Relaxed structures from a DFT study of SiH4 adsorbed on Ni(111)

They can include metastable forms and reference structures, such as a clean host or a free molecule. Learned potentials proposed many of the starting structures, and made any amorphous part.

A slab (H4Ni64Si, net moment 37.6 μB), relaxed in rev-vdW-DF2 with the first 32 atoms held:
69
Lattice="9.8909 0 0 -4.9455 8.5658 0 0 0 22.5" pbc="T T F"
Ni 0 0 6
Ni 2.473 0 6
Ni 4.946 0 6
Ni 7.418 0 6
Ni -1.236 2.141 6
Ni 1.236 2.141 6
Ni 3.709 2.141 6
Ni 6.182 2.141 6
Ni -2.473 4.283 6
Ni 0 4.283 6
Ni 2.473 4.283 6
Ni 4.946 4.283 6
Ni -3.709 6.424 6
Ni -1.236 6.424 6
Ni 1.236 6.424 6
Ni 3.709 6.424 6
Ni 0 1.428 8.019
Ni 2.473 1.428 8.019
Ni 4.946 1.428 8.019
Ni 7.418 1.428 8.019
Ni -1.236 3.569 8.019
Ni 1.236 3.569 8.019
Ni 3.709 3.569 8.019
Ni 6.182 3.569 8.019
Ni -2.473 5.71 8.019
Ni 0 5.71 8.019
Ni 2.473 5.71 8.019
Ni 4.946 5.71 8.019
Ni -3.709 7.852 8.019
Ni -1.236 7.852 8.019
Ni 1.236 7.852 8.019
Ni 3.709 7.852 8.019
Ni 1.239 0.715 10.029
Ni 3.717 0.709 10.027
Ni 6.192 0.715 10.032
Ni 8.66 0.715 10.025
Ni 2.474 2.851 10.035
Ni 4.962 2.85 10.038
Ni 7.427 2.866 10.047
Ni -1.222 4.987 10.045
Ni 1.245 4.991 10.026
Ni 3.72 4.992 10.024
Ni 6.195 4.992 10.029
Ni -2.464 7.13 10.03
Ni 0.002 7.127 10.037
Ni 2.479 7.136 10.025
Ni 4.955 7.136 10.025
Ni -0.001 2.855 10.051
Ni 2.484 0.012 12.023
Ni 1.264 2.112 12.044
Ni 3.723 2.132 12.028
Ni 2.531 4.278 12.026
Ni 4.949 4.274 12.021
Ni 1.266 6.437 12.02
Ni 3.726 6.418 12.018
Ni 6.167 6.439 12.04
Ni -4.926 8.549 12.017
Ni 2.477 8.523 12.04
Ni 0 8.559 12.024
Ni 6.169 2.128 12.069
Ni 8.654 2.084 12.106
Ni 0.117 4.313 12.09
Ni 7.398 4.309 12.123
Ni -1.229 6.458 12.062
H 7.433 1.338 12.979
H -2.53 5.738 12.991
H 0.36 4.519 13.612
Si -1.127 3.561 13.706
H -1.23 3.533 15.197

A slab (H4Ni64Si, net moment 38.8 μB), relaxed in rev-vdW-DF2 with the first 32 atoms held:
69
Lattice="9.8909 0 0 -4.9455 8.5658 0 0 0 22.5" pbc="T T F"
Ni 0 0 6
Ni 2.473 0 6
Ni 4.946 0 6
Ni 7.418 0 6
Ni -1.236 2.141 6
Ni 1.236 2.141 6
Ni 3.709 2.141 6
Ni 6.182 2.141 6
Ni -2.473 4.283 6
Ni 0 4.283 6
Ni 2.473 4.283 6
Ni 4.946 4.283 6
Ni -3.709 6.424 6
Ni -1.236 6.424 6
Ni 1.236 6.424 6
Ni 3.709 6.424 6
Ni 0 1.428 8.019
Ni 2.473 1.428 8.019
Ni 4.946 1.428 8.019
Ni 7.418 1.428 8.019
Ni -1.236 3.569 8.019
Ni 1.236 3.569 8.019
Ni 3.709 3.569 8.019
Ni 6.182 3.569 8.019
Ni -2.473 5.71 8.019
Ni 0 5.71 8.019
Ni 2.473 5.71 8.019
Ni 4.946 5.71 8.019
Ni -3.709 7.852 8.019
Ni -1.236 7.852 8.019
Ni 1.236 7.852 8.019
Ni 3.709 7.852 8.019
Ni 1.241 0.711 10.029
Ni 3.719 0.711 10.029
Ni 6.191 0.722 10.037
Ni 8.66 0.721 10.036
Ni -0.003 2.847 10.036
Ni 4.962 2.848 10.037
Ni 2.479 2.851 10.031
Ni -1.238 4.985 10.037
Ni 1.237 4.99 10.025
Ni 3.721 4.99 10.025
Ni 6.196 4.985 10.037
Ni -2.465 7.131 10.029
Ni 0.007 7.134 10.031
Ni 2.479 7.141 10.025
Ni 4.953 7.135 10.031
Ni 7.425 2.852 10.063
Ni 1.275 2.133 12.03
Ni 3.691 2.135 12.027
Ni 0.042 4.294 12.016
Ni 2.482 4.283 12.024
Ni 4.921 4.297 12.015
Ni -3.713 6.443 12.027
Ni -1.213 6.442 12.029
Ni 1.25 6.417 12.024
Ni 3.714 6.417 12.024
Ni -4.919 8.537 12.03
Ni -0.004 8.537 12.029
Ni 2.484 8.524 12.016
Ni -2.461 8.559 12.027
Ni -1.153 2.093 12.105
Ni 6.121 2.095 12.109
Ni -2.463 4.359 12.11
H -0.891 1.95 13.612
H 5.878 1.949 13.62
H -2.453 4.639 13.622
Si 7.434 2.845 13.722
H 7.441 2.839 15.21

A slab (H4Ni64Si, net moment 38.6 μB), relaxed in rev-vdW-DF2 with the first 32 atoms held:
69
Lattice="9.8909 0 0 -4.9455 8.5658 0 0 0 22.5" pbc="T T F"
Ni 0 0 6
Ni 2.473 0 6
Ni 4.946 0 6
Ni 7.418 0 6
Ni -1.236 2.141 6
Ni 1.236 2.141 6
Ni 3.709 2.141 6
Ni 6.182 2.141 6
Ni -2.473 4.283 6
Ni 0 4.283 6
Ni 2.473 4.283 6
Ni 4.946 4.283 6
Ni -3.709 6.424 6
Ni -1.236 6.424 6
Ni 1.236 6.424 6
Ni 3.709 6.424 6
Ni 0 1.428 8.019
Ni 2.473 1.428 8.019
Ni 4.946 1.428 8.019
Ni 7.418 1.428 8.019
Ni -1.236 3.569 8.019
Ni 1.236 3.569 8.019
Ni 3.709 3.569 8.019
Ni 6.182 3.569 8.019
Ni -2.473 5.71 8.019
Ni 0 5.71 8.019
Ni 2.473 5.71 8.019
Ni 4.946 5.71 8.019
Ni -3.709 7.852 8.019
Ni -1.236 7.852 8.019
Ni 1.236 7.852 8.019
Ni 3.709 7.852 8.019
Ni 1.234 0.698 10.049
Ni 3.707 0.707 10.029
Ni 6.189 0.71 10.026
Ni 8.667 0.705 10.036
Ni 0.007 2.847 10.028
Ni 2.478 2.849 10.027
Ni 4.95 2.861 10.03
Ni 7.424 2.853 10.029
Ni -1.232 4.995 10.028
Ni 1.246 4.994 10.028
Ni 3.718 5.004 10.04
Ni 6.186 5.005 10.036
Ni -2.47 7.134 10.024
Ni 0.007 7.134 10.03
Ni 2.483 7.135 10.029
Ni 4.948 7.136 10.06
Ni 4.962 0.007 12.021
Ni 7.389 0.018 12.012
Ni 3.72 2.136 12.024
Ni 6.183 2.143 12.026
Ni -1.242 2.163 12.027
Ni 1.26 2.154 12.025
Ni 2.468 4.243 12.025
Ni -2.455 4.258 12.024
Ni 0.009 4.274 12.024
Ni 4.966 4.261 12.032
Ni -1.196 6.406 12.044
Ni 1.218 6.413 12.023
Ni 2.513 0.002 12.056
Ni -0.004 0.078 12.118
Ni -3.646 6.392 12.108
Ni 3.64 6.369 12.096
H -2.408 7.085 12.99
H 3.26 6.512 13.607
H 9.708 0.243 13.672
Si 4.917 7.088 13.724
H 5.077 6.966 15.201

A slab (H4Ni64Si, net moment 38.2 μB), relaxed in rev-vdW-DF2 with the first 32 atoms held:
69
Lattice="9.8909 0 0 -4.9455 8.5658 0 0 0 22.5" pbc="T T F"
Ni 0 0 6
Ni 2.473 0 6
Ni 4.946 0 6
Ni 7.418 0 6
Ni -1.236 2.141 6
Ni 1.236 2.141 6
Ni 3.709 2.141 6
Ni 6.182 2.141 6
Ni -2.473 4.283 6
Ni 0 4.283 6
Ni 2.473 4.283 6
Ni 4.946 4.283 6
Ni -3.709 6.424 6
Ni -1.236 6.424 6
Ni 1.236 6.424 6
Ni 3.709 6.424 6
Ni 0 1.428 8.019
Ni 2.473 1.428 8.019
Ni 4.946 1.428 8.019
Ni 7.418 1.428 8.019
Ni -1.236 3.569 8.019
Ni 1.236 3.569 8.019
Ni 3.709 3.569 8.019
Ni 6.182 3.569 8.019
Ni -2.473 5.71 8.019
Ni 0 5.71 8.019
Ni 2.473 5.71 8.019
Ni 4.946 5.71 8.019
Ni -3.709 7.852 8.019
Ni -1.236 7.852 8.019
Ni 1.236 7.852 8.019
Ni 3.709 7.852 8.019
Ni 1.24 0.707 10.028
Ni 3.721 0.705 10.035
Ni 8.657 0.707 10.019
Ni 4.954 2.846 10.031
Ni 7.424 2.843 10.032
Ni 0.002 2.851 10.029
Ni 2.476 2.851 10.024
Ni -1.227 4.995 10.028
Ni 1.242 5.001 10.036
Ni 3.712 4.997 10.032
Ni 6.188 4.992 10.027
Ni -2.463 7.136 10.028
Ni 0.012 7.138 10.046
Ni 4.945 7.138 10.031
Ni 6.182 0.698 10.052
Ni 2.468 7.134 10.053
Ni 1.253 2.141 12.021
Ni 3.7 2.158 12.022
Ni 6.182 2.168 12.032
Ni -0.003 4.253 12.023
Ni 2.495 4.252 12.024
Ni 4.959 4.278 12.028
Ni 7.423 4.272 12.023
Ni -1.267 6.396 12.018
Ni 3.746 6.395 12.033
Ni 6.186 6.415 12.021
Ni -2.491 8.563 12.022
Ni 4.885 0.037 12.11
Ni 7.474 0.019 12.096
Ni -1.219 2.151 12.052
Ni 1.25 6.337 12.114
Ni -4.919 8.558 12.051
H 8.683 0.719 12.996
H -0.362 8.492 13.644
H 1.028 6.136 13.653
Si 1.258 7.858 13.73
H 1.43 7.965 15.208
